Relaxed crystal structures

TlPO3 (P21/c), relaxed in r2SCAN:
{"group": "P2_1/c", "cell": {"a": 6.299, "b": 4.273, "c": 13.092, "beta": 111.49}, "sites": [["Tl", "4e", 0.1861, 0.1615, 0.4103], ["P", "4e", 0.3585, 0.5069, 0.6819], ["O", "4e", 0.1458, 0.1389, 0.1851], ["O", "4e", 0.3613, 0.6555, 0.5796], ["O", "4e", 0.4362, 0.7445, 0.282]]}

Cs2PO3 (C2/m), relaxed in r2SCAN:
{"group": "C2/m", "cell": {"a": 7.077, "b": 10.961, "c": 7.795, "beta": 112.02}, "sites": [["Cs", "4g", 0, 0.337, 0], ["Cs", "4h", 0, 0.2015, 0.5], ["P", "4i", 0.0657, 0, 0.1542], ["O", "4i", 0.8819, 0, 0.2155], ["O", "8j", 0.1941, 0.117, 0.217]]}

K2PO4 (C2/m), relaxed in r2SCAN:
{"group": "C2/m", "cell": {"a": 10.195, "b": 5.955, "c": 7.349, "beta": 100.9}, "sites": [["K", "2b", 0, 0.5, 0], ["K", "2d", 0, 0.5, 0.5], ["K", "4i", 0.8297, 0, 0.3149], ["P", "4i", 0.1537, 0, 0.2233], ["O", "4i", 0.0732, 0, 0.0017], ["O", "4i", 0.2958, 0, 0.1916], ["O", "8j", 0.1107, 0.2117, 0.3105]]}

K8(O2)(PO4)2 (C2/m), relaxed in r2SCAN:
{"group": "C2/m", "cell": {"a": 16.748, "b": 7.593, "c": 5.814, "beta": 103.46}, "sites": [["K", "4h", 0, 0.2677, 0.5], ["K", "8j", 0.1189, 0.2315, 0.0953], ["K", "4i", 0.2338, 0, 0.7319], ["P", "4i", 0.3377, 0, 0.3235], ["O", "4i", -0.0021, 0, 0.1295], ["O", "8j", 0.2849, 0.1663, 0.2519], ["O", "4i", 0.4095, 0, 0.1959], ["O", "4i", 0.3757, 0, 0.5942]]}

K8(O2)(PO4)2 (C2/m), relaxed in r2SCAN:
{"group": "C2/m", "cell": {"a": 17.212, "b": 5.912, "c": 7.298, "beta": 109.76}, "sites": [["K", "4i", 0.0044, 1, 0.7531], ["K", "4i", 0.2301, 1, 0.307], ["K", "4i", 0.3603, 1, 0.0741], ["K", "4i", 0.4075, 1, 0.6608], ["P", "4i", 0.1736, 1, 0.7123], ["O", "4g", 0, 0.3712, 0], ["O", "4i", 0.1778, 1, 0.9271], ["O", "4i", 0.2613, 1, 0.6976], ["O", "8j", 0.1252, 0.2114, 0.6083]]}

Na8(O2)(PO4)2 (C2/m), relaxed in r2SCAN:
{"group": "C2/m", "cell": {"a": 15.68, "b": 5.423, "c": 6.473, "beta": 111.28}, "sites": [["Na", "4i", 0.0023, 0, 0.7463], ["Na", "4i", 0.2404, 0, 0.3214], ["Na", "4i", 0.3668, 0, 0.0766], ["Na", "4i", 0.4095, 0, 0.6674], ["P", "4i", 0.1735, 0, 0.7174], ["O", "4g", 0, 0.3573, 0], ["O", "4i", 0.1814, 0, 0.9605], ["O", "4i", 0.2686, 0, 0.6963], ["O", "8j", 0.1181, 0.229, 0.6005]]}

Na8(O2)(PO4)2 (P-1), relaxed in PBEsol:
{"group": "P-1", "cell": {"a": 8.694, "b": 5.34, "c": 6.549, "alpha": 89.97, "beta": 110.32, "gamma": 72.21}, "sites": [["Na", "2i", 0.0269, -0.018, 0.7899], ["Na", "2i", 0.4355, 0.8155, 0.2746], ["Na", "2i", 0.7413, 0.6509, 0.0595], ["Na", "2i", 0.7991, 0.614, 0.6547], ["P", "2i", 0.3484, 0.7836, 0.6852], ["O", "2i", -0.0094, 0.3632, -0.0091], ["O", "2i", 0.313, 0.9127, 0.8838], ["O", "2i", 0.5402, 0.7326, 0.7087], ["O", "2i", 0.2287, -0.0318, 0.4671], ["O", "2i", 0.3076, 0.5195, 0.6715]]}

Na8(O2)(PO4)2 (C2), relaxed in PBEsol:
{"group": "C2", "cell": {"a": 16.68, "b": 5.321, "c": 6.571, "beta": 111.67}, "sites": [["Na", "4c", 0.0114, -0.0012, 0.7886], ["Na", "4c", 0.2127, -0.0149, 0.2639], ["Na", "4c", 0.3721, -0.02, 0.0671], ["Na", "4c", 0.396, -0.0171, 0.6558], ["P", "4c", 0.1747, -0.0381, 0.6858], ["O", "2a", 0, 0.3659, 0], ["O", "2a", 0, 0.6508, 0], ["O", "4c", 0.1526, 0.0676, 0.8791], ["O", "4c", 0.2703, 0.0199, 0.7199], ["O", "4c", 0.1158, 0.0806, 0.464], ["O", "4c", 0.1578, 0.6742, 0.6703]]}

Na8(O2)(PO4)2 (P-1), relaxed in r2SCAN:
{"group": "P-1", "cell": {"a": 8.608, "b": 5.32, "c": 6.509, "alpha": 90.01, "beta": 110.02, "gamma": 72.09}, "sites": [["Na", "2i", 0.0289, -0.02, 0.7895], ["Na", "2i", 0.4375, 0.8135, 0.2804], ["Na", "2i", 0.7391, 0.6539, 0.0546], ["Na", "2i", 0.8038, 0.6116, 0.6545], ["P", "2i", 0.3484, 0.7826, 0.6874], ["O", "2i", -0.0075, 0.3607, -0.0083], ["O", "2i", 0.3195, 0.9076, 0.8909], ["O", "2i", 0.5397, 0.7271, 0.7025], ["O", "2i", 0.2259, -0.0275, 0.4737], ["O", "2i", 0.3035, 0.5223, 0.6722]]}

Li8(O2)(PO4)2 (C2/m), relaxed in r2SCAN:
{"group": "C2/m", "cell": {"a": 14.852, "b": 5.913, "c": 4.669, "beta": 104.81}, "sites": [["Li", "4g", 0, 0.194, 0], ["Li", "4i", 0.2024, 0, 0.2516], ["Li", "8j", 0.1236, 0.2183, 0.6073], ["P", "4i", 0.327, 0, 0.8705], ["O", "4i", 0.0302, 0, 0.6586], ["O", "4i", 0.2255, 0, 0.6846], ["O", "4i", 0.3288, 0, 0.2025], ["O", "8j", 0.1228, 0.2844, 0.1942]]}
